Relaxed structures: I-42d ZnSnAs2(101) on P42/mnm MgF2(110)

2 cells of ZnSnAs2(101) on 4 of MgF2(110), with [010] along [001]; the film is strained by +3.5% and −0.9% in the plane and −1.1% along its normal. The learned potential PET-MAD placed the film on the substrate, for up to three pairs of terminations. DFT then relaxed up to 6 Å on each side of the interface, with the rest of the substrate held and the rest of the film rigid, and the same atoms of each slab alone.

The interface (40 As, 96 F, 48 Mg, 20 Sn and 20 Zn atoms), relaxed in r2SCAN+rVV10:
224
Lattice="6.0533 0 0 0 12.9721 0 0 0 60.48" pbc="T T F"
F 3.024 0.006 7.104
F 6.051 0.006 7.104
F 3.024 6.492 7.104
F 6.051 6.492 7.104
Mg 1.512 0.001 8.255
Mg 4.538 0.001 8.255
F 1.515 2.018 8.302
F 4.542 2.018 8.302
F 1.515 4.469 8.291
F 4.542 4.469 8.291
Mg 1.512 6.487 8.255
Mg 4.538 6.487 8.255
F 1.515 8.504 8.302
F 4.542 8.504 8.302
F 1.515 10.955 8.291
F 4.542 10.955 8.291
Mg 0.002 3.244 8.51
Mg 3.028 3.244 8.51
Mg 0.002 9.73 8.51
Mg 3.028 9.73 8.51
F 3.025 6.482 9.661
F 6.051 6.482 9.661
F 3.025 12.968 9.661
F 6.051 12.968 9.661
F 0 3.248 10.417
F 3.027 3.248 10.417
F 0 9.734 10.417
F 3.027 9.734 10.417
Mg 0 0 11.633
Mg 3.027 0 11.633
Mg 0 6.486 11.633
Mg 3.027 6.486 11.633
F 1.514 1.288 11.666
F 4.54 1.288 11.666
Mg 1.513 3.245 11.714
Mg 4.54 3.245 11.714
F 1.514 5.201 11.672
F 4.541 5.201 11.672
F 1.514 7.774 11.666
F 4.54 7.774 11.666
Mg 1.513 9.731 11.714
Mg 4.54 9.731 11.714
F 1.514 11.687 11.672
F 4.541 11.687 11.672
F 0 3.243 12.964
F 3.027 3.243 12.964
F 0 9.729 12.964
F 3.027 9.729 12.964
F 0 0 13.648
F 3.027 0 13.648
F 0 6.486 13.648
F 3.027 6.486 13.648
Mg 1.513 0 14.928
Mg 4.54 0 14.928
F 1.513 1.963 14.928
F 4.54 1.963 14.928
Mg 0 3.243 14.928
Mg 3.027 3.243 14.928
F 1.513 4.523 14.928
F 4.54 4.523 14.928
Mg 1.513 6.486 14.928
Mg 4.54 6.486 14.928
F 1.513 8.45 14.928
F 4.54 8.45 14.928
Mg 0 9.729 14.928
Mg 3.027 9.729 14.928
F 1.513 11.009 14.928
F 4.54 11.009 14.928
F 0 0 16.207
F 3.027 0 16.207
F 0 6.486 16.207
F 3.027 6.486 16.207
F 0 3.243 16.891
F 3.027 3.243 16.891
F 0 9.729 16.891
F 3.027 9.729 16.891
Mg 0 0 18.171
Mg 3.027 0 18.171
F 1.513 1.28 18.171
F 4.54 1.28 18.171
Mg 1.513 3.243 18.171
Mg 4.54 3.243 18.171
F 1.513 5.206 18.171
F 4.54 5.206 18.171
Mg 0 6.486 18.171
Mg 3.027 6.486 18.171
F 1.513 7.766 18.171
F 4.54 7.766 18.171
Mg 1.513 9.729 18.171
Mg 4.54 9.729 18.171
F 1.513 11.693 18.171
F 4.54 11.693 18.171
F 0 3.243 19.45
F 3.027 3.243 19.45
F 0 9.729 19.45
F 3.027 9.729 19.45
F 0 0 20.134
F 3.027 0 20.134
F 0 6.486 20.134
F 3.027 6.486 20.134
Mg 1.513 -0.001 21.389
Mg 4.543 0 21.395
F 1.519 1.946 21.402
F 4.543 1.95 21.428
Mg 0.009 3.239 21.44
F 1.517 4.513 21.419
F 4.544 4.513 21.441
Mg 1.504 6.485 21.389
Mg 4.55 6.484 21.432
F 1.515 8.458 21.441
F 1.515 11.025 21.402
F 4.539 11.022 21.422
Mg 3.027 3.24 21.45
F 4.539 8.456 21.451
Mg 0.003 9.734 21.451
Mg 3.024 9.735 21.459
F 2.991 6.468 22.644
F 0.009 -0.001 22.725
F 0.038 6.479 22.703
F 3.023 12.97 22.704
F 3.009 3.149 23.433
F 0.051 3.157 23.402
F 0.024 9.845 23.416
F 3.001 9.852 23.45
F 4.506 7.79 24.421
F 4.526 5.214 24.474
Mg 3.033 0 24.614
Mg 3.044 6.502 24.555
Mg 0.009 0.001 24.653
Mg 4.582 3.257 24.725
Mg 6.018 6.512 24.703
F 1.53 7.734 24.716
F 4.538 1.234 24.831
Mg 1.524 3.267 24.825
F 1.533 5.263 24.795
Mg 1.507 9.712 24.823
Mg 4.546 9.722 24.77
F 1.537 1.236 24.887
F 1.53 11.744 24.905
F 4.535 11.74 24.856
F 6.038 3.295 25.941
F 3.11 3.411 25.98
F 3.039 9.573 26.032
F 6.038 9.634 25.951
As 4.737 6.699 27.245
Zn 3.164 4.951 27.569
Zn 3.554 8.69 28.103
As 4.802 10.786 28.435
As 1.407 3.837 28.683
Sn 0.129 6.034 29.326
As 4.803 1.691 29.725
As 1.783 8.066 29.782
Sn 3.46 12.493 29.824
Sn 0.135 9.972 30.515
Sn 3.133 3.531 30.633
As 4.622 5.578 31.393
As 1.493 12.049 31.404
Zn 0.012 1.045 31.803
Zn 3.091 7.464 31.817
As 1.475 2.892 32.547
As 4.529 9.38 32.482
Zn 0.099 4.84 33.151
Zn 3.126 11.327 33.151
As 4.641 0.234 33.674
As 1.615 6.721 33.674
Sn 3.134 2.249 34.446
Sn 0.107 8.735 34.446
As 4.77 4.199 35.094
As 1.743 10.686 35.094
Sn 3.134 6.15 35.743
Sn 0.107 12.636 35.743
As 1.617 1.676 36.512
As 4.643 8.162 36.512
Zn 0.1 3.552 37.037
Zn 3.127 10.038 37.037
As 1.49 5.492 37.681
As 4.517 11.978 37.681
Zn 3.126 0.946 38.328
Zn 0.099 7.432 38.328
As 4.641 2.826 38.851
As 1.615 9.312 38.851
Sn 3.134 4.841 39.623
Sn 0.107 11.327 39.623
As 1.743 0.305 40.271
As 4.77 6.791 40.271
Sn 0.107 2.255 40.92
Sn 3.134 8.741 40.92
As 1.617 4.267 41.689
As 4.643 10.753 41.689
Zn 0.1 6.144 42.214
Zn 3.127 12.63 42.214
As 4.517 1.598 42.858
As 1.49 8.084 42.858
Zn 3.126 3.538 43.505
Zn 0.099 10.024 43.505
As 4.641 5.418 44.028
As 1.615 11.904 44.028
Sn 0.107 0.947 44.8
Sn 3.134 7.433 44.8
As 1.743 2.897 45.448
As 4.77 9.383 45.448
Sn 0.107 4.847 46.097
Sn 3.134 11.333 46.097
As 4.643 0.373 46.866
As 1.617 6.859 46.866
Zn 3.127 2.25 47.391
Zn 0.1 8.736 47.391
As 4.495 4.188 48.018
As 1.499 10.675 48.039
Zn 3.04 6.044 48.731
Zn 0.121 12.637 48.667
As 4.564 7.978 49.147
As 1.613 1.558 49.173
Sn 0.086 3.57 49.975
Sn 3.159 10.046 50.003
As 4.767 12.014 50.591
As 1.802 5.392 50.806
Sn 0.427 7.543 50.812
Sn 3.116 1.004 51.282
As 4.549 3.101 52.041
As 1.743 9.339 52.117
Zn 0.557 11.476 52.094
Zn 0.143 1.619 52.81
As 1.825 0.135 53.379

The strained slab of I-42d ZnSnAs2(101) alone (40 As, 20 Sn and 20 Zn atoms), relaxed in r2SCAN+rVV10:
80
Lattice="6.0533 0 0 0 12.9721 0 0 0 40.32" pbc="T T F"
As 4.874 6.945 7.034
Zn 3.192 5.465 7.611
Zn 3.619 8.567 8.35
As 4.785 10.713 8.326
As 1.541 3.992 8.393
Sn 0.108 6.092 9.143
As 4.836 1.71 9.609
Sn 3.501 12.511 9.662
As 1.755 8.049 9.827
Sn 0.148 10.012 10.435
Sn 3.129 3.538 10.461
As 4.656 5.55 11.247
As 1.538 12.089 11.274
Zn 0.023 1.06 11.697
Zn 3.159 7.438 11.765
As 1.494 2.911 12.411
As 4.545 9.396 12.389
Zn 0.113 4.848 13.041
Zn 3.139 11.334 13.041
As 4.655 0.242 13.564
As 1.628 6.728 13.564
Sn 3.148 2.256 14.336
Sn 0.121 8.743 14.336
As 4.784 4.207 14.984
As 1.757 10.693 14.984
Sn 3.147 6.157 15.633
Sn 0.121 12.643 15.633
As 1.631 1.683 16.403
As 4.657 8.169 16.403
Zn 0.114 3.56 16.927
Zn 3.141 10.046 16.927
As 1.504 5.499 17.572
As 4.531 11.986 17.572
Zn 3.139 0.953 18.218
Zn 0.113 7.439 18.218
As 4.655 2.833 18.741
As 1.628 9.319 18.741
Sn 3.148 4.848 19.514
Sn 0.121 11.334 19.514
As 1.757 0.312 20.161
As 4.784 6.799 20.161
Sn 0.121 2.263 20.81
Sn 3.147 8.749 20.81
As 1.631 4.275 21.58
As 4.657 10.761 21.58
Zn 0.114 6.151 22.104
Zn 3.141 12.637 22.104
As 4.531 1.605 22.749
As 1.504 8.091 22.749
Zn 3.139 3.545 23.395
Zn 0.113 10.031 23.395
As 4.655 5.425 23.918
As 1.628 11.911 23.918
Sn 0.121 0.954 24.691
Sn 3.148 7.44 24.691
As 1.757 2.904 25.338
As 4.784 9.39 25.338
Sn 0.121 4.854 25.987
Sn 3.147 11.34 25.987
As 4.657 0.38 26.757
As 1.631 6.866 26.757
Zn 3.141 2.257 27.281
Zn 0.114 8.743 27.281
As 4.509 4.195 27.908
As 1.512 10.682 27.929
Zn 3.054 6.051 28.621
Zn 0.135 12.644 28.557
As 4.578 7.985 29.037
As 1.627 1.565 29.063
Sn 0.1 3.578 29.865
Sn 3.173 10.053 29.893
As 4.781 12.022 30.482
As 1.815 5.399 30.696
Sn 0.441 7.551 30.702
Sn 3.13 1.011 31.172
As 4.563 3.108 31.931
As 1.757 9.347 32.007
Zn 0.571 11.483 31.984
Zn 0.157 1.627 32.7
As 1.839 0.142 33.269
